Relaxed surfaces of AcNiSi2 (Cmcm)

Miller indices refer to the conventional cell with roughly a = 4.3 Å, b = 17.1 Å, c = 4.2 Å. A slab's termination, or an adsorbate's site, needn't be the most stable one. Unless it was free, the lattice is the bulk crystal's, which may come from another functional.

A (110) slab (4 Ac, 4 Ni and 8 Si atoms), relaxed in RPBE:
16
Lattice="4.2238 0 0 0 8.8392 0 0 0 23.3999" pbc="T T F"
Ac 1.056 6.885 8.013
Si 3.168 4.632 8.658
Ni 1.056 3.596 8.985
Si 1.056 1.2 9.161
Si 3.168 8.72 9.681
Ni 3.168 6.407 10.372
Si 1.056 5.242 10.692
Ac 3.168 2.806 11.263
Ac 1.056 8.222 12.137
Si 3.168 5.786 12.708
Ni 1.056 4.621 13.027
Si 1.056 2.309 13.719
Si 3.168 0.99 14.239
Ni 3.168 7.432 14.415
Si 1.056 6.397 14.742
Ac 3.168 4.144 15.387

A (110) slab with C added as an adsorbate (8 Ac, 1 C, 8 Ni and 16 Si atoms), relaxed in RPBE with the first 16 atoms held:
33
Lattice="8.4476 0 0 0 8.8392 0 0 0 23.3999" pbc="T T F"
Ac 1.056 6.885 6.763
Ac 5.28 6.885 6.763
Si 3.168 4.632 7.408
Si 7.392 4.632 7.408
Ni 1.056 3.596 7.735
Ni 5.28 3.596 7.735
Si 1.056 1.2 7.911
Si 5.28 1.2 7.911
Si 3.168 8.72 8.431
Si 7.392 8.72 8.431
Ni 3.168 6.407 9.122
Ni 7.392 6.407 9.122
Si 1.056 5.242 9.442
Si 5.28 5.242 9.442
Ac 3.168 2.806 10.013
Ac 7.392 2.806 10.013
Ac 5.343 8.176 10.828
Ac 1.132 8.306 11.006
Si 3.138 5.743 11.418
Si 7.354 5.811 11.472
Ni 0.968 4.713 11.74
Ni 5.285 4.612 11.778
Si 5.475 2.277 12.514
Si 0.773 2.48 12.45
C 2.377 1.756 12.612
Si 7.402 0.978 12.984
Si 3.698 0.703 13.138
Ni 3.33 7.26 13.213
Ni 7.508 7.427 13.2
Si 1.182 6.367 13.526
Si 5.419 6.367 13.495
Ac 3.184 3.94 14.007
Ac 7.416 4.208 14.243

A (110) slab (8 Ac, 8 Ni and 16 Si atoms), relaxed in RPBE with the first 16 atoms held:
32
Lattice="8.4476 0 0 0 8.8392 0 0 0 23.3999" pbc="T T F"
Ac 1.056 6.885 6.763
Ac 5.28 6.885 6.763
Si 3.168 4.632 7.408
Si 7.392 4.632 7.408
Ni 1.056 3.596 7.735
Ni 5.28 3.596 7.735
Si 1.056 1.2 7.911
Si 5.28 1.2 7.911
Si 3.168 8.72 8.431
Si 7.392 8.72 8.431
Ni 3.168 6.407 9.122
Ni 7.392 6.407 9.122
Si 1.056 5.242 9.442
Si 5.28 5.242 9.442
Ac 3.168 2.806 10.013
Ac 7.392 2.806 10.013
Ac 1.054 8.227 10.887
Ac 5.28 8.23 10.886
Si 7.392 5.78 11.447
Si 3.17 5.782 11.45
Ni 1.058 4.606 11.776
Ni 5.279 4.611 11.774
Si 1.058 2.298 12.477
Si 5.279 2.303 12.476
Si 3.168 0.99 12.981
Si 7.391 0.986 12.975
Ni 3.167 7.429 13.16
Ni 7.395 7.425 13.157
Si 1.057 6.394 13.478
Si 5.281 6.399 13.472
Ac 3.17 4.147 14.127
Ac 7.393 4.143 14.123
